Relaxed structures from a DFT study of the etch step *InF2 + HF(g) → *InF2-F + H (on 1 As) (HF splitting its H-F bond; once the site has reacted with 2 HF) on bare In0.5Ga0.5As(110)

They can include metastable forms and reference structures, such as a clean host or a free molecule. Learned potentials proposed many of the starting structures, and made any amorphous part.

A slab (As30FGa15HIn15), relaxed in r2SCAN+rVV10 with the first 24 atoms held:
62
Lattice="10.1604 0 0 -0.0606 14.3474 0 0 0 22.5" pbc="T T F"
As 9.29 2.441 6
As 2.495 7.223 6.001
As 5.863 12.005 6.002
As 2.868 0.101 6.187
As 6.235 4.884 6.186
As 9.6 9.665 6.185
In 0.324 0.246 6.726
In 3.692 5.027 6.726
In 7.057 9.808 6.729
Ga 7.025 2.679 6.833
Ga 0.23 7.46 6.834
Ga 3.598 12.243 6.835
As 5.894 1.146 8.337
In 0.028 3.471 8.277
As 9.26 5.927 8.338
In 3.393 8.253 8.278
As 2.467 10.711 8.339
In 6.761 13.036 8.279
Ga 3.418 1.101 8.382
Ga 6.785 5.884 8.382
Ga -0.008 10.668 8.379
As 2.648 3.445 8.492
As 6.013 8.226 8.495
As 9.381 13.01 8.493
As 5.926 4.772 10.441
As 9.297 9.544 10.428
As 2.493 14.318 10.424
In 6.834 2.314 10.482
As 9.459 2.256 10.505
Ga 3.441 4.693 10.486
In 0.058 7.091 10.487
As 2.684 7.059 10.544
Ga 6.813 9.477 10.489
As 6.055 11.844 10.543
In 3.43 11.863 10.493
Ga 0.021 14.238 10.493
Ga 0.104 3.498 12.477
As 2.554 3.502 12.483
As 5.919 8.33 12.504
As 9.296 13.125 12.485
As 6.004 0.988 12.585
As 9.438 5.808 12.647
Ga 3.45 8.269 12.592
Ga 6.84 13.006 12.616
In 3.365 1.001 12.712
In 6.81 5.864 12.687
As 2.646 10.608 12.652
In 0.009 10.653 12.672
Ga 6.915 2.602 14.108
Ga 0.344 7.42 14.13
In 3.648 5.065 14.236
Ga 3.749 12.165 14.174
In 7.071 9.856 14.271
As 9.326 2.277 14.415
In 0.199 14.123 14.659
As 2.683 7.406 14.786
As 6.086 12.193 14.822
As 6.118 4.68 14.985
As 9.543 9.468 14.969
As 2.77 14.213 15.021
H 9.639 3.237 15.54
F 9.257 13.281 16.072

A slab (As30FGa15HIn15), relaxed in r2SCAN+rVV10 with the first 24 atoms held:
62
Lattice="10.1604 0 0 -0.0606 14.3474 0 0 0 22.5" pbc="T T F"
As 9.29 2.441 6
As 2.495 7.223 6.001
As 5.863 12.005 6.002
As 2.868 0.101 6.187
As 6.235 4.884 6.186
As 9.6 9.665 6.185
In 0.324 0.246 6.726
In 3.692 5.027 6.726
In 7.057 9.808 6.729
Ga 7.025 2.679 6.833
Ga 0.23 7.46 6.834
Ga 3.598 12.243 6.835
As 5.894 1.146 8.337
In 0.028 3.471 8.277
As 9.26 5.927 8.338
In 3.393 8.253 8.278
As 2.467 10.711 8.339
In 6.761 13.036 8.279
Ga 3.418 1.101 8.382
Ga 6.785 5.884 8.382
Ga -0.008 10.668 8.379
As 2.648 3.445 8.492
As 6.013 8.226 8.495
As 9.381 13.01 8.493
As 2.56 -0.001 10.442
As 5.926 4.757 10.433
As 9.298 9.539 10.432
In 6.84 2.296 10.502
As 9.465 2.278 10.534
Ga 3.441 4.674 10.499
In 0.059 7.079 10.492
As 2.688 7.054 10.543
Ga 6.823 9.476 10.476
As 6.03 11.83 10.515
In 3.404 11.893 10.48
Ga 0.019 14.268 10.477
Ga 6.9 13.114 12.441
As 2.523 3.5 12.488
As 5.909 8.294 12.466
As 9.332 13.153 12.475
Ga 0.056 3.412 12.626
As 9.447 5.787 12.634
Ga 3.434 8.235 12.611
As 2.611 10.584 12.615
In 3.39 1.027 12.745
As 6.041 1.037 12.669
In 6.817 5.823 12.687
In -0.022 10.673 12.671
Ga 0.356 7.362 14.132
Ga 7.161 2.611 14.173
In 3.676 5.019 14.235
Ga 3.451 12.219 14.179
In 7.173 9.619 14.281
As 5.903 11.93 14.41
In 0.05 0.086 14.622
As 9.483 2.611 14.81
As 2.693 7.368 14.794
As 6.139 4.665 14.974
As 9.617 9.452 15.005
As 2.625 14.258 15.044
H 6.411 12.746 15.569
F 9.024 13.289 15.829

A slab (As30FGa15HIn15), relaxed in r2SCAN+rVV10 with the first 24 atoms held:
62
Lattice="10.1604 0 0 -0.0606 14.3474 0 0 0 22.5" pbc="T T F"
As 9.29 2.441 6
As 2.495 7.223 6.001
As 5.863 12.005 6.002
As 2.868 0.101 6.187
As 6.235 4.884 6.186
As 9.6 9.665 6.185
In 0.324 0.246 6.726
In 3.692 5.027 6.726
In 7.057 9.808 6.729
Ga 7.025 2.679 6.833
Ga 0.23 7.46 6.834
Ga 3.598 12.243 6.835
As 5.894 1.146 8.337
In 0.028 3.471 8.277
As 9.26 5.927 8.338
In 3.393 8.253 8.278
As 2.467 10.711 8.339
In 6.761 13.036 8.279
Ga 3.418 1.101 8.382
Ga 6.785 5.884 8.382
Ga -0.008 10.668 8.379
As 2.648 3.445 8.492
As 6.013 8.226 8.495
As 9.381 13.01 8.493
As 5.925 4.768 10.444
As 9.306 9.559 10.445
As 2.484 14.317 10.407
In 6.837 2.304 10.501
As 9.462 2.273 10.533
Ga 3.44 4.685 10.486
As 2.677 7.045 10.525
In 0.048 7.092 10.49
Ga 6.82 9.473 10.489
As 6.049 11.839 10.537
In 3.431 11.872 10.472
Ga -0.004 14.262 10.488
As 2.514 3.533 12.486
As 5.918 8.327 12.496
As 9.292 13.124 12.48
In 3.453 1.1 12.595
Ga 0.046 3.423 12.608
As 9.44 5.787 12.629
Ga 3.45 8.22 12.573
As 2.635 10.552 12.592
Ga 6.834 13.017 12.585
As 6.075 1.021 12.67
In 6.815 5.864 12.695
In -0.003 10.658 12.718
Ga 0.327 7.385 14.123
Ga 3.832 11.981 14.111
Ga 7.117 2.644 14.17
In 3.661 5.059 14.238
In 7.077 9.824 14.282
In 9.984 0.128 14.624
As 2.456 13.955 14.589
As 9.454 2.663 14.819
As 2.672 7.398 14.77
As 6.105 12.184 14.829
As 6.12 4.691 14.978
As 9.542 9.439 14.991
H 3.282 0.264 15.715
F 9.183 13.287 16.029

A slab (As30F2Ga15H2In15), relaxed in r2SCAN+rVV10 with the first 24 atoms held:
64
Lattice="10.1604 0 0 -0.0606 14.3474 0 0 0 22.5" pbc="T T F"
As 9.29 2.441 6
As 2.495 7.223 6.001
As 5.863 12.005 6.002
As 2.868 0.101 6.187
As 6.235 4.884 6.186
As 9.6 9.665 6.185
In 0.324 0.246 6.726
In 3.692 5.027 6.726
In 7.057 9.808 6.729
Ga 7.025 2.679 6.833
Ga 0.23 7.46 6.834
Ga 3.598 12.243 6.835
As 5.894 1.146 8.337
In 0.028 3.471 8.277
As 9.26 5.927 8.338
In 3.393 8.253 8.278
As 2.467 10.711 8.339
In 6.761 13.036 8.279
Ga 3.418 1.101 8.382
Ga 6.785 5.884 8.382
Ga -0.008 10.668 8.379
As 2.648 3.445 8.492
As 6.013 8.226 8.495
As 9.381 13.01 8.493
As 5.931 4.772 10.447
As 9.293 9.531 10.419
As 2.48 14.326 10.41
In 6.844 2.303 10.499
As 9.469 2.278 10.529
Ga 3.443 4.671 10.506
As 2.674 7.04 10.527
In 0.052 7.065 10.494
Ga 6.803 9.491 10.478
As 6.046 11.847 10.547
In 3.428 11.883 10.476
Ga -0.006 14.275 10.484
As 2.51 3.534 12.506
As 5.913 8.277 12.461
As 9.278 13.184 12.496
In 3.507 1.116 12.577
As 9.422 5.711 12.605
Ga 3.439 8.221 12.563
As 2.66 10.573 12.632
In 0.031 10.755 12.573
Ga 6.811 13.094 12.568
As 6.108 1.082 12.657
Ga 0.035 3.328 12.667
In 6.783 5.778 12.761
Ga 0.458 7.15 14.095
Ga 3.811 12.077 14.142
In 6.785 9.917 14.243
In 3.711 4.99 14.295
Ga 6.995 2.415 14.596
As 9.311 9.191 14.571
As 2.468 14.035 14.598
In 9.979 0.11 14.718
As 2.723 7.374 14.795
As 9.452 2.63 14.877
As 6.095 12.295 14.875
As 6.146 4.697 15.051
H 3.346 0.328 15.696
H 9.953 9.939 15.711
F 6.373 1.345 15.893
F 9.374 12.943 15.892

A slab (As30F2Ga15H2In15), relaxed in r2SCAN+rVV10 with the first 24 atoms held:
64
Lattice="10.1604 0 0 -0.0606 14.3474 0 0 0 22.5" pbc="T T F"
As 9.29 2.441 6
As 2.495 7.223 6.001
As 5.863 12.005 6.002
As 2.868 0.101 6.187
As 6.235 4.884 6.186
As 9.6 9.665 6.185
In 0.324 0.246 6.726
In 3.692 5.027 6.726
In 7.057 9.808 6.729
Ga 7.025 2.679 6.833
Ga 0.23 7.46 6.834
Ga 3.598 12.243 6.835
As 5.894 1.146 8.337
In 0.028 3.471 8.277
As 9.26 5.927 8.338
In 3.393 8.253 8.278
As 2.467 10.711 8.339
In 6.761 13.036 8.279
Ga 3.418 1.101 8.382
Ga 6.785 5.884 8.382
Ga -0.008 10.668 8.379
As 2.648 3.445 8.492
As 6.013 8.226 8.495
As 9.381 13.01 8.493
As 5.922 4.772 10.446
As 2.462 14.293 10.38
As 9.449 2.246 10.492
In 6.825 2.308 10.491
Ga 3.438 4.685 10.484
As 2.679 7.039 10.527
In 0.047 7.105 10.492
Ga 6.828 9.475 10.493
As 9.312 9.573 10.455
In 3.454 11.861 10.475
Ga -0.018 14.222 10.523
As 6.076 11.848 10.553
Ga 0.07 3.474 12.47
As 2.525 3.517 12.488
As 5.936 8.35 12.519
In 3.385 1.048 12.578
As 6.005 0.973 12.606
As 9.432 5.794 12.638
Ga 3.464 8.22 12.568
As 2.627 10.536 12.575
Ga 6.9 12.997 12.621
As 9.35 13.218 12.61
In 6.804 5.879 12.691
In -0.016 10.717 12.723
Ga 6.895 2.647 14.081
Ga 0.342 7.4 14.118
Ga 3.877 11.93 14.078
In 3.631 5.065 14.249
In 7.133 9.843 14.312
As 9.274 2.304 14.424
As 2.527 13.89 14.6
As 2.681 7.403 14.769
As 6.122 12.172 14.843
As 6.092 4.698 14.985
As 9.593 9.447 14.993
In 10.042 14.12 15.115
H 9.543 3.292 15.534
F 8.978 12.493 15.625
H 3.379 0.174 15.719
F 0.307 0.566 16.897

A slab (As30F2Ga15H2In15), relaxed in r2SCAN+rVV10 with the first 24 atoms held:
64
Lattice="10.1604 0 0 -0.0606 14.3474 0 0 0 25" pbc="T T F"
As 9.29 2.441 6
As 2.495 7.223 6.001
As 5.863 12.005 6.002
As 2.868 0.101 6.187
As 6.235 4.884 6.186
As 9.6 9.665 6.185
In 0.324 0.246 6.726
In 3.692 5.027 6.726
In 7.057 9.808 6.729
Ga 7.025 2.679 6.833
Ga 0.23 7.46 6.834
Ga 3.598 12.243 6.835
As 5.894 1.146 8.337
In 0.028 3.471 8.277
As 9.26 5.927 8.338
In 3.393 8.253 8.278
As 2.467 10.711 8.339
In 6.761 13.036 8.279
Ga 3.418 1.101 8.382
Ga 6.785 5.884 8.382
Ga -0.008 10.668 8.379
As 2.648 3.445 8.492
As 6.013 8.226 8.495
As 9.381 13.01 8.493
As 5.923 4.769 10.444
As 2.462 14.293 10.382
As 9.45 2.243 10.491
In 6.827 2.305 10.494
Ga 3.439 4.684 10.483
As 2.679 7.039 10.527
In 0.047 7.105 10.49
Ga 6.829 9.475 10.493
As 9.313 9.574 10.455
In 3.449 11.86 10.477
Ga -0.018 14.22 10.525
As 6.073 11.848 10.552
Ga 0.066 3.469 12.471
As 2.522 3.516 12.487
As 5.933 8.349 12.52
In 3.385 1.05 12.579
As 6.004 0.97 12.607
As 9.431 5.79 12.634
Ga 3.462 8.22 12.57
As 2.628 10.536 12.58
Ga 6.899 12.993 12.617
As 9.349 13.211 12.608
In 6.802 5.879 12.689
In -0.015 10.711 12.729
Ga 6.891 2.643 14.083
Ga 0.34 7.397 14.111
Ga 3.878 11.934 14.08
In 3.63 5.064 14.246
In 7.129 9.841 14.313
As 9.271 2.3 14.423
As 2.526 13.89 14.602
As 2.677 7.4 14.771
As 6.123 12.172 14.842
As 6.091 4.698 14.983
As 9.588 9.44 14.994
In 10.036 14.113 15.108
H 9.541 3.291 15.53
F 8.982 12.481 15.622
H 3.376 0.171 15.724
F 0.289 0.56 16.891

A slab (As30F3Ga15H3In15), relaxed in r2SCAN+rVV10 with the first 24 atoms held:
66
Lattice="10.1604 0 0 -0.0606 14.3474 0 0 0 25" pbc="T T F"
As 9.29 2.441 6
As 2.495 7.223 6.001
As 5.863 12.005 6.002
As 2.868 0.101 6.187
As 6.235 4.884 6.186
As 9.6 9.665 6.185
In 0.324 0.246 6.726
In 3.692 5.027 6.726
In 7.057 9.808 6.729
Ga 7.025 2.679 6.833
Ga 0.23 7.46 6.834
Ga 3.598 12.243 6.835
As 5.894 1.146 8.337
In 0.028 3.471 8.277
As 9.26 5.927 8.338
In 3.393 8.253 8.278
As 2.467 10.711 8.339
In 6.761 13.036 8.279
Ga 3.418 1.101 8.382
Ga 6.785 5.884 8.382
Ga -0.008 10.668 8.379
As 2.648 3.445 8.492
As 6.013 8.226 8.495
As 9.381 13.01 8.493
As 5.951 4.778 10.446
As 2.455 14.309 10.4
In 6.819 2.312 10.496
As 9.451 2.256 10.489
Ga 3.481 4.682 10.476
As 2.683 7.036 10.533
In 0.048 7.117 10.488
Ga 6.828 9.438 10.496
As 9.298 9.579 10.457
As 6.039 11.796 10.514
In 3.416 11.876 10.474
Ga -0.024 14.231 10.544
Ga 0.181 3.535 12.387
Ga 6.9 13.085 12.431
As 2.612 3.504 12.466
As 5.944 8.252 12.511
As 5.998 0.993 12.58
As 9.438 5.811 12.634
Ga 3.463 8.196 12.591
As 2.569 10.512 12.552
In 3.371 0.985 12.653
In 10.095 10.743 12.721
As 9.328 13.256 12.668
In 6.795 5.735 12.781
Ga 0.385 7.368 14.131
Ga 3.518 12.062 14.09
As 9.43 2.45 14.342
In 3.696 4.993 14.302
In 7.196 9.614 14.337
Ga 6.976 2.32 14.387
As 5.9 11.903 14.422
As 2.28 14.001 14.73
As 2.72 7.355 14.787
As 9.648 9.439 15.028
As 6.128 4.527 15.063
In 9.308 14.307 15.289
H 9.666 3.402 15.49
F 7.223 0.867 15.601
F 8.589 12.447 15.558
H 6.217 12.762 15.607
H 3.397 0.148 15.705
F 0.026 0.302 17.046
